Relaxed structures from a DFT study of Sn(NMe2)4 adsorbed on dried amorphous SiO2, with strained, exposed Si and 1.4 free OH per nm²

They can include metastable forms and reference structures, such as a clean host or a free molecule. Learned potentials proposed many of the starting structures, and made any amorphous part.

A slab (C8H32N4O58Si29Sn), relaxed in r2SCAN+rVV10 with the first 34 atoms held:
132
Lattice="12.0481 0 0 -0.1842 12.0409 0 0 0 34" pbc="T T F"
H 6.495 8.504 5
H 1.397 2.37 5.221
H 5.891 4.253 5.189
H 11.44 11.547 5.236
O 0.269 11.591 5.618
O 0.771 2.226 5.933
O 8.161 3.645 6.092
H 10.633 4.226 6.212
Si 6.606 3.958 6.436
Si 6.571 8.685 6.449
Si 0.771 0.764 6.654
O 7.192 10.182 6.744
H 2.94 4.14 6.884
Si 9.444 3.98 7.027
O 5.941 2.668 7.147
O 7.549 7.546 7.092
O 5.076 8.57 7.086
O 2.237 0.405 7.21
O 6.488 5.182 7.481
O 9.145 0.083 7.704
O 11.695 0.874 7.784
O 9.067 5.368 7.81
O 3.884 10.753 7.875
O 9.703 2.679 7.951
Si 7.654 6.183 7.968
Si 7.948 10.878 8
Si 3.326 0.06 8.346
Si 10.2 1.178 8.301
Si 4.285 9.267 8.312
O 8.806 9.659 8.647
O 2.967 8.441 8.835
O 6.863 11.426 9.101
O 5.329 9.28 9.562
O 2.308 11.819 9.685
Si 2.922 4.257 8.367
O 2.979 5.856 8.521
Si 5.341 2.518 8.644
O 4.49 1.141 8.656
O 4.294 3.685 9.004
O 1.69 3.586 9.23
O 7.368 6.468 9.527
Si 2.878 7.028 9.596
O 6.588 2.701 9.662
O 10.314 1.029 9.895
Si 9.257 9.545 10.21
O 1.453 6.82 10.343
O 10.766 10.032 10.479
O 4.171 7.061 10.593
O 9.067 8.037 10.742
Si 7.138 11.584 10.676
Si 1.298 3.236 10.787
O 9.099 3.164 10.832
Si 7.572 2.584 10.939
Si 5.058 8.395 10.928
O 11.754 2.976 10.965
Si 7.778 7.086 10.954
O 8.241 10.48 11.049
O 7.883 0.996 11.071
Si 10.362 2.138 11.081
Si 2.073 0.257 11.18
O 2.107 1.896 11.267
O 6.494 7.936 11.527
O 0.369 11.846 11.5
O 1.701 4.56 11.688
O 5.866 11.467 11.659
Si 1.219 6.122 11.785
Si 11.449 10.588 11.849
O 8.16 5.963 12.028
O 4.205 9.25 11.989
O 6.879 3.157 12.264
O 0.399 9.397 12.347
O 2.882 11.594 12.269
O 11.745 6.159 12.351
O 10.228 1.339 12.476
O 2.01 7.155 12.796
O 10.29 10.977 12.914
Si 3.625 10.35 13.02
Si 6.143 11.861 13.242
Si 9.463 0.216 13.447
Si 1.274 8.513 13.38
O 7.755 11.493 13.524
Si 8.316 5.777 13.637
O 6.167 1.346 13.681
Si 7.238 2.755 13.848
H 6.805 7.398 13.838
Si 11.396 6.431 13.934
O 2.484 9.511 13.902
O 4.896 10.953 13.892
O 8.076 4.257 14.077
O 9.8 6.329 14.1
O 8.597 1.805 14.165
O 7.222 6.73 14.39
O 0.118 7.847 14.367
H 0.053 0.453 14.728
O -0.033 5.259 14.889
H 11.158 1.937 14.966
H 0.886 5.372 15.138
N 10.058 0.132 15.188
C 11.31 0.918 15.324
H 11.025 10.394 15.306
H 9.284 10.153 15.425
H 4.538 2.753 15.457
N 6.654 2.826 15.658
C 10.102 10.81 15.712
H 5.283 1.185 15.754
H 7.232 10.472 15.775
C 5.334 2.238 16.002
H 9.82 4.005 16
H 6.02 4.817 16.04
Sn 8.408 1.363 16.158
H 7.736 4.541 16.316
H 11.621 0.944 16.37
C 6.754 4.099 16.412
H 5.675 10.842 16.518
C 6.753 10.751 16.712
H 10.167 10.847 16.802
H 11.236 3.493 16.91
C 10.156 3.685 16.987
H 5.158 2.368 17.07
N 7.324 11.97 17.257
N 9.43 2.515 17.447
H 6.898 9.926 17.422
H 6.562 3.903 17.469
H 10.019 4.525 17.681
H 5.72 0.433 18.301
C 6.807 0.367 18.451
H 11.087 1.71 18.51
C 10.012 1.922 18.633
H 7.163 1.344 18.785
H 9.514 0.986 18.892
H 6.796 11.693 19.268
H 9.915 2.603 19.489

A slab (C8H32N4O58Si29Sn), relaxed in r2SCAN+rVV10 with the first 34 atoms held:
132
Lattice="12.0481 0 0 -0.1842 12.0409 0 0 0 34" pbc="T T F"
H 6.495 8.504 5
H 1.397 2.37 5.221
H 5.891 4.253 5.189
H 11.44 11.547 5.236
O 0.269 11.591 5.618
O 0.771 2.226 5.933
O 8.161 3.645 6.092
H 10.633 4.226 6.212
Si 6.606 3.958 6.436
Si 6.571 8.685 6.449
Si 0.771 0.764 6.654
O 7.192 10.182 6.744
H 2.94 4.14 6.884
Si 9.444 3.98 7.027
O 5.941 2.668 7.147
O 7.549 7.546 7.092
O 5.076 8.57 7.086
O 2.237 0.405 7.21
O 6.488 5.182 7.481
O 9.145 0.083 7.704
O 11.695 0.874 7.784
O 9.067 5.368 7.81
O 3.884 10.753 7.875
O 9.703 2.679 7.951
Si 7.654 6.183 7.968
Si 7.948 10.878 8
Si 3.326 0.06 8.346
Si 10.2 1.178 8.301
Si 4.285 9.267 8.312
O 8.806 9.659 8.647
O 2.967 8.441 8.835
O 6.863 11.426 9.101
O 5.329 9.28 9.562
O 2.308 11.819 9.685
Si 2.924 4.259 8.367
O 2.993 5.857 8.515
Si 5.342 2.517 8.644
O 4.492 1.139 8.656
O 4.293 3.681 9.006
O 1.689 3.593 9.231
O 7.365 6.47 9.525
Si 2.88 7.026 9.594
O 6.59 2.699 9.661
O 10.315 1.028 9.896
Si 9.255 9.547 10.21
O 1.455 6.805 10.334
O 10.763 10.036 10.48
O 4.172 7.062 10.593
O 9.067 8.038 10.741
Si 7.136 11.586 10.676
Si 1.301 3.239 10.789
O 9.103 3.162 10.833
Si 7.575 2.585 10.938
Si 5.057 8.397 10.929
O 11.756 2.972 10.976
Si 7.775 7.09 10.951
O 8.237 10.479 11.049
O 7.886 0.997 11.072
Si 10.364 2.133 11.085
Si 2.071 0.26 11.179
O 2.11 1.898 11.264
O 6.494 7.939 11.526
O 0.364 11.855 11.497
O 1.699 4.558 11.694
O 5.859 11.478 11.653
Si 1.223 6.124 11.786
Si 11.449 10.593 11.849
O 8.158 5.961 12.019
O 4.207 9.255 11.99
O 6.885 3.163 12.262
O 11.742 6.163 12.337
O 2.877 11.596 12.268
O 0.402 9.409 12.351
O 10.228 1.341 12.486
O 2.01 7.174 12.777
O 10.288 10.98 12.913
Si 3.62 10.352 13.019
Si 6.135 11.866 13.236
Si 9.453 0.209 13.448
Si 1.274 8.516 13.382
O 7.744 11.491 13.517
Si 8.321 5.78 13.626
O 6.174 1.351 13.682
Si 7.248 2.762 13.843
H 6.798 7.389 13.848
Si 11.401 6.446 13.921
O 2.482 9.517 13.905
O 4.891 10.961 13.889
O 8.119 4.252 14.063
O 9.797 6.356 14.082
O 8.603 1.801 14.174
O 7.209 6.705 14.385
O 0.11 7.853 14.361
H 0.025 0.295 14.809
H 11.778 4.43 14.774
O 0.065 5.324 14.869
H 11.193 1.817 15.039
N 10.004 0.073 15.204
H 10.887 10.282 15.302
C 11.287 0.79 15.389
H 4.534 2.841 15.416
H 9.135 10.117 15.369
N 6.65 2.851 15.641
H 5.23 1.25 15.725
C 9.973 10.728 15.697
H 7.111 10.484 15.818
C 5.308 2.303 15.971
H 9.809 3.967 15.962
H 6.048 4.85 16.034
Sn 8.369 1.347 16.158
H 7.762 4.55 16.296
H 11.57 0.792 16.443
C 6.775 4.121 16.398
H 5.567 10.924 16.549
C 6.639 10.793 16.748
H 10.011 10.733 16.788
H 11.246 3.451 16.873
C 10.165 3.651 16.945
H 5.124 2.442 17.037
N 7.255 11.995 17.283
N 9.434 2.494 17.416
H 6.585 3.924 17.455
H 6.75 9.972 17.468
H 10.044 4.502 17.628
H 5.658 0.54 18.297
C 6.74 0.44 18.462
H 11.059 1.716 18.542
C 9.983 1.932 18.632
H 7.126 1.412 18.779
H 9.478 1.002 18.899
H 6.698 11.778 19.293
H 9.864 2.632 19.47

A slab (C8H32N4O58Si29Sn), relaxed in r2SCAN+rVV10 with the first 34 atoms held:
132
Lattice="12.0481 0 0 -0.1842 12.0409 0 0 0 34" pbc="T T F"
H 6.495 8.504 5
H 1.397 2.37 5.221
H 5.891 4.253 5.189
H 11.44 11.547 5.236
O 0.269 11.591 5.618
O 0.771 2.226 5.933
O 8.161 3.645 6.092
H 10.633 4.226 6.212
Si 6.606 3.958 6.436
Si 6.571 8.685 6.449
Si 0.771 0.764 6.654
O 7.192 10.182 6.744
H 2.94 4.14 6.884
Si 9.444 3.98 7.027
O 5.941 2.668 7.147
O 7.549 7.546 7.092
O 5.076 8.57 7.086
O 2.237 0.405 7.21
O 6.488 5.182 7.481
O 9.145 0.083 7.704
O 11.695 0.874 7.784
O 9.067 5.368 7.81
O 3.884 10.753 7.875
O 9.703 2.679 7.951
Si 7.654 6.183 7.968
Si 7.948 10.878 8
Si 3.326 0.06 8.346
Si 10.2 1.178 8.301
Si 4.285 9.267 8.312
O 8.806 9.659 8.647
O 2.967 8.441 8.835
O 6.863 11.426 9.101
O 5.329 9.28 9.562
O 2.308 11.819 9.685
Si 2.921 4.256 8.367
O 2.981 5.855 8.518
Si 5.342 2.518 8.645
O 4.491 1.14 8.656
O 4.292 3.683 9.004
O 1.687 3.588 9.23
O 7.371 6.466 9.528
Si 2.881 7.027 9.594
O 6.587 2.7 9.665
O 10.314 1.03 9.896
Si 9.257 9.544 10.208
O 1.455 6.821 10.339
O 10.765 10.036 10.47
O 4.175 7.058 10.59
O 9.071 8.036 10.741
Si 7.137 11.582 10.676
Si 1.296 3.237 10.788
O 9.097 3.161 10.84
Si 7.57 2.579 10.943
Si 5.061 8.393 10.927
O 11.752 2.973 10.972
Si 7.781 7.087 10.955
O 8.238 10.475 11.048
O 7.887 0.992 11.069
Si 10.36 2.134 11.087
Si 2.072 0.261 11.179
O 2.109 1.899 11.265
O 6.497 7.938 11.524
O 0.366 11.853 11.495
O 1.697 4.562 11.688
O 5.865 11.472 11.66
Si 1.218 6.125 11.78
Si 11.45 10.592 11.839
O 8.166 5.966 12.031
O 4.202 9.248 11.983
O 6.873 3.139 12.27
O 11.741 6.17 12.339
O 0.405 9.402 12.331
O 2.881 11.596 12.266
O 10.226 1.333 12.483
O 2.007 7.157 12.795
O 10.289 10.972 12.905
Si 3.623 10.348 13.012
Si 6.146 11.852 13.245
Si 1.272 8.52 13.37
Si 9.46 0.206 13.451
O 7.753 11.483 13.523
Si 8.327 5.767 13.638
O 6.173 1.333 13.707
Si 7.245 2.751 13.854
Si 11.4 6.442 13.924
H 6.863 7.428 13.894
O 2.482 9.514 13.897
O 4.893 10.946 13.887
O 8.1 4.243 14.062
O 9.807 6.333 14.099
O 8.603 1.794 14.176
O 7.22 6.695 14.404
O 0.11 7.864 14.356
H -0.106 12.035 14.845
H 11.447 1.629 14.856
O -0.003 5.278 14.871
H 0.918 5.405 15.11
N 10.041 0.077 15.198
H 10.577 10.12 15.154
C 11.4 0.652 15.333
H 4.953 1.618 15.409
H 8.88 10.292 15.63
N 6.67 2.849 15.659
H 10.557 3.403 15.707
C 9.872 10.734 15.718
H 4.619 3.281 15.908
C 5.298 2.431 16.034
H 6.329 4.91 16.059
H 5.59 11.816 16.106
Sn 8.431 1.383 16.174
H 11.658 0.754 16.389
C 6.933 4.084 16.44
H 7.975 4.373 16.387
H 6.526 10.353 16.437
C 10.456 3.522 16.783
H 10.173 10.749 16.767
C 6.17 11.301 16.867
H 10.062 4.535 16.951
H 5.281 2.132 17.085
H 11.461 3.487 17.223
N 7.43 0.094 17.371
N 9.598 2.503 17.362
H 6.665 3.898 17.483
H 5.486 11.052 17.69
H 8.296 10.44 18.129
C 8 11.459 18.415
C 9.195 2.814 18.718
H 8.904 12.012 18.677
H 8.781 3.83 18.801
H 8.437 2.116 19.078
H 7.382 11.379 19.32
H 10.056 2.756 19.398
